Relaxed surfaces of ScSe2S (Cmcm)

Miller indices refer to the conventional cell with roughly a = 3.8 Å, b = 24.3 Å, c = 3.8 Å. A slab's termination, or an adsorbate's site, needn't be the most stable one. Unless it was free, the lattice is the bulk crystal's, which may come from another functional.

A (010) slab (2 S, 2 Sc and 4 Se atoms), relaxed in RPBE:
8
Lattice="3.7531 0 0 0 3.7367 0 0 0 22.8108" pbc="T T F"
Se 2.815 0 7.373
Se 0.938 1.868 7.371
Sc 2.815 1.868 9.724
S 0.938 0 10.406
S 2.815 1.868 12.405
Sc 0.938 0 13.087
Se 2.815 0 15.44
Se 0.938 1.868 15.438

A (010) slab with C added as an adsorbate (1 C, 4 S, 4 Sc and 8 Se atoms), relaxed in RPBE with the first 8 atoms held:
17
Lattice="3.7531 3.7367 0 -3.7531 3.7367 0 0 0 22.8108" pbc="T T F"
Se 0.938 1.868 6.121
Se -0.938 3.737 6.123
Se 2.815 3.737 6.123
Se 0.938 5.605 6.121
Sc -0.938 1.868 8.474
Sc -0.938 5.605 8.474
S -2.815 3.737 9.156
S 0.938 3.737 9.156
S -0.938 1.925 11.22
S -0.938 5.521 11.463
Sc -2.88 3.72 11.728
Sc 1.003 3.72 11.728
Se 2.815 4.404 13.845
Se -0.938 3.948 15.426
C 2.815 3.744 15.624
Se -3.136 3.616 16.64
Se 1.259 3.616 16.64

A (010) slab (4 S, 4 Sc and 8 Se atoms), relaxed in RPBE with the first 8 atoms held:
16
Lattice="3.7531 3.7367 0 -3.7531 3.7367 0 0 0 22.8108" pbc="T T F"
Se 0.938 1.868 6.121
Se -0.938 3.737 6.123
Se 2.815 3.737 6.123
Se 0.938 5.605 6.121
Sc -0.938 1.868 8.474
Sc -0.938 5.605 8.474
S -2.815 3.737 9.156
S 0.938 3.737 9.156
S -0.938 1.868 11.153
S -0.938 5.606 11.154
Sc -2.813 3.736 11.837
Sc 0.937 3.736 11.837
Se 0.937 1.87 14.193
Se -0.938 3.737 14.194
Se 2.815 3.738 14.196
Se 0.94 5.606 14.193

A (010) slab with OH added as an adsorbate (1 H, 1 O, 4 S, 4 Sc and 8 Se atoms), relaxed in RPBE with the first 8 atoms held:
18
Lattice="3.7531 3.7367 0 -3.7531 3.7367 0 0 0 22.8108" pbc="T T F"
Se 0.938 1.868 6.121
Se -0.938 3.737 6.123
Se 2.815 3.737 6.123
Se 0.938 5.605 6.121
Sc -0.938 1.868 8.474
Sc -0.938 5.605 8.474
S -2.815 3.737 9.156
S 0.938 3.737 9.156
S -0.873 5.661 11.133
S -0.992 1.826 11.282
Sc 0.9 3.661 11.752
Sc -2.688 3.897 11.927
Se 1.142 2.102 13.986
Se -0.678 3.98 14.096
Se 1.174 5.923 14.391
Se 0.199 6.803 16.368
O 1.272 6.05 17.66
H -1.725 2.922 17.762
